Relaxed structures: β-Al0.25In0.25Ga1.5O3/β-Al1.5Ga0.5O3 on β-Al1.5In0.25Ga0.25O3(010)

Each layer is strained to the substrate's lattice, and an alloy is one ordered cell. In a superlattice, the layers' middles were held while the interfaces relaxed.

A superlattice of the two layers (Al25Ga27In4O84), relaxed in r2SCAN:
140
Lattice="5.719 0 0 -2.8255 11.7665 0 0 0 21.078" pbc="T T T"
O 2.66 1.877 0.012
In 2.987 4.007 0.006
O 0.093 5.951 0.042
Al -0.015 7.845 0.038
O 0.142 9.764 0.047
Al -1.421 10.671 0.048
Ga 4.273 0.962 0.051
O 2.853 6.087 0.104
O 2.703 9.893 0.063
O -1.171 7.919 1.529
O 1.314 8.034 1.518
O -1.398 11.62 1.533
Ga 1.265 1.774 1.567
O 1.5 3.786 1.568
O 4.347 3.876 1.56
Ga 0.073 4.944 1.574
Ga 2.919 7.131 1.593
Al 1.532 9.906 1.568
O 1.406 11.723 1.582
Ga 4.237 0.933 3.13
O 0.107 1.821 3.115
O 2.655 1.87 3.119
In 2.981 4.01 3.108
O 0.122 5.935 3.123
O 2.885 6.123 3.123
Ga -0.041 7.847 3.108
O 0.203 9.783 3.116
O 2.671 9.803 3.115
Ga -1.436 10.668 3.106
Ga 1.255 1.774 4.667
O 1.496 3.784 4.667
O 4.328 3.903 4.667
Ga 0.069 4.939 4.667
Ga 2.912 7.096 4.667
O -1.201 7.933 4.667
O 1.327 8.026 4.667
Al 1.538 9.893 4.667
O -1.403 11.635 4.667
O 1.411 11.704 4.667
Ga 4.239 0.916 6.222
O 0.101 1.824 6.222
O 2.659 1.866 6.222
In 2.978 4.003 6.222
O 0.119 5.926 6.222
O 2.881 6.118 6.222
Ga -0.035 7.841 6.222
O 0.203 9.78 6.222
O 2.667 9.812 6.222
Ga -1.434 10.659 6.222
Ga 1.255 1.788 7.786
O 1.505 3.777 7.791
O 4.323 3.874 7.798
Ga 0.065 4.92 7.768
Ga 2.909 7.107 7.761
O -1.197 7.928 7.78
O 1.323 8.03 7.785
Al 1.535 9.901 7.78
O -1.397 11.652 7.771
O 1.416 11.722 7.788
Ga 4.27 0.952 9.334
O 0.091 5.873 9.337
O 2.859 6.096 9.282
Ga -0.044 7.814 9.341
O 0.2 9.778 9.335
O 2.672 9.845 9.319
Ga -1.424 10.693 9.334
O 0.148 1.847 9.39
O 2.66 1.872 9.377
In 2.986 4.003 9.376
Al 1.532 9.921 10.849
Al 1.337 1.787 10.869
Ga 0.044 4.851 10.881
Ga 2.897 7.02 10.858
O -1.212 7.875 10.891
O 1.325 8.01 10.899
O -1.368 11.692 10.88
O 1.408 11.763 10.899
O 1.537 3.749 10.983
O 4.215 3.916 11.051
Al 4.297 1.035 12.328
O 0.173 1.803 12.338
O 2.756 1.99 12.341
O 2.825 5.862 12.295
O 0.095 5.956 12.336
Al -0.025 7.825 12.347
O 0.137 9.755 12.337
O 2.719 9.901 12.325
Al -1.414 10.693 12.331
Al 2.929 3.956 12.386
O 4.235 0.062 13.799
Al 1.364 1.799 13.791
O 1.576 3.78 13.804
O 4.112 3.947 13.824
Ga 0.006 4.828 13.787
Ga 2.888 6.947 13.783
O -1.218 7.831 13.797
O 1.321 7.991 13.801
Al 1.529 9.949 13.794
O -1.342 11.685 13.791
Al 4.303 1.058 15.256
O 0.177 1.841 15.256
O 2.754 2.008 15.256
Al 2.927 3.964 15.256
O 2.82 5.845 15.256
O 0.073 5.921 15.256
Al -0.033 7.803 15.256
O 0.14 9.759 15.256
O 2.717 9.925 15.256
Al -1.41 10.709 15.256
O 4.234 0.069 16.711
Al 1.368 1.816 16.711
O 1.576 3.777 16.711
O 4.111 3.931 16.711
Ga 0.004 4.813 16.711
Ga 2.889 6.954 16.711
O -1.218 7.836 16.711
O 1.317 7.99 16.711
Al 1.525 9.95 16.711
O -1.34 11.698 16.711
Al 2.924 3.97 18.123
O 0.098 5.965 18.146
Al 4.296 1.048 18.167
O 0.178 1.795 18.16
O 2.749 1.988 18.17
O 2.83 5.879 18.204
Al -0.028 7.827 18.159
O 0.137 9.757 18.158
O 2.722 9.895 18.171
Al -1.415 10.702 18.171
O 4.231 3.923 19.434
O 1.533 3.763 19.498
Al 1.343 1.773 19.614
Ga 0.05 4.879 19.609
Ga 2.91 7.045 19.632
O -1.183 7.874 19.642
O 1.314 8.016 19.639
Al 1.529 9.927 19.641
O 1.397 11.763 19.578
O -1.373 11.654 19.655
O 0.144 1.859 21.068
